Relaxed structures: Fd-3m MgAl2O4(110) on Fd-3m Ge(110)

1 cell of MgAl2O4(110) on 2 of Ge(110), with [1-10] along [001]; the film is strained by −0.8% and −0.8% in the plane and +0.5% along its normal. The learned potential PET-MAD placed the film on the substrate, for up to three pairs of terminations. DFT then relaxed up to 6 Å on each side of the interface, with the rest of the substrate held and the rest of the film rigid, and the same atoms of each slab alone.

The strained slab of Fd-3m MgAl2O4(110) alone (28 Al, 14 Mg and 56 O atoms), relaxed in r2SCAN+rVV10:
98
Lattice="0 5.658 0 -8.0016 0 0 0 0 33.6" pbc="T T F"
O -2.593 4.271 6.676
O -5.933 5.023 6.897
Al -4.137 4.949 7.022
Mg -2.991 2.502 7.94
Mg -1.178 5.017 7.88
O -4.168 0.815 7.973
O -0.008 0.897 8.108
Al -6.229 0.727 8.173
O -7.98 3.587 8.216
Al -6.246 3.801 8.315
O -4.388 3.758 8.363
O -6.213 2.216 9.256
Al -0.174 2.222 9.407
O -5.981 5.177 9.519
O -2.042 2.274 9.638
Al -4.103 5.092 9.665
O -2.24 5.093 9.654
Al -2.103 0.865 10.943
O -0.233 1.025 10.947
Mg -5.146 2.271 10.921
O -4.002 0.724 10.978
O -0.213 3.51 10.966
Al -2.089 3.681 10.955
O -4.01 3.829 11.023
Mg -7.184 5.106 11.025
O -2.005 2.274 12.238
O -2.215 5.104 12.238
Al -0.109 2.274 12.394
Al -4.109 5.103 12.394
O -6.215 2.275 12.551
O -6.005 5.102 12.551
O -4.211 0.708 13.826
Al -6.11 0.86 13.827
O -0.007 1.011 13.826
Mg -3.099 2.276 13.827
O -0.004 3.535 13.826
Al -6.11 3.689 13.827
O -4.213 3.842 13.827
Mg -1.119 5.102 13.827
O -6.215 2.275 15.103
O -6.005 5.103 15.103
Al -0.109 2.274 15.259
Al -4.11 5.103 15.259
O -2.005 2.273 15.416
O -2.214 5.104 15.416
O -4.005 0.706 16.691
Al -2.109 0.86 16.692
O -0.213 1.013 16.692
Mg -5.12 2.273 16.692
O -0.21 3.537 16.691
Al -2.109 3.689 16.692
O -4.008 3.84 16.691
Mg -7.1 5.104 16.692
O -2.005 2.274 17.968
O -2.215 5.104 17.968
Al -0.109 2.274 18.125
Al -4.109 5.103 18.124
O -6.215 2.275 18.281
O -6.005 5.102 18.281
O -4.211 0.708 19.556
Al -6.11 0.86 19.557
O -0.007 1.011 19.556
Mg -3.099 2.276 19.557
O -0.004 3.535 19.556
Al -6.11 3.689 19.557
O -4.213 3.842 19.557
Mg -1.119 5.102 19.557
O -6.215 2.275 20.833
O -6.005 5.103 20.833
Al -0.109 2.274 20.989
Al -4.11 5.103 20.99
O -2.005 2.273 21.146
O -2.214 5.104 21.146
O -4.001 0.72 22.388
Al -2.088 0.859 22.426
O -0.217 1.034 22.414
Mg -5.143 2.273 22.442
O -0.22 3.519 22.415
Al -2.089 3.689 22.426
O -4 3.825 22.393
Mg -7.179 5.104 22.364
O -2.025 2.275 23.713
Al -4.089 5.103 23.741
O -2.232 5.105 23.733
O -5.965 5.095 23.856
Al -0.16 2.282 23.96
O -6.201 2.284 24.11
Al -6.233 0.74 25.12
Al -6.231 3.813 25.139
O -4.316 0.791 25.187
O -7.985 0.938 25.195
O -7.99 3.621 25.209
O -4.287 3.757 25.235
Mg -3.092 2.254 25.276
Mg -1.163 5.116 25.546
Al -4.148 5.126 26.415
O -5.955 5.113 26.482
O -2.545 5.219 26.912
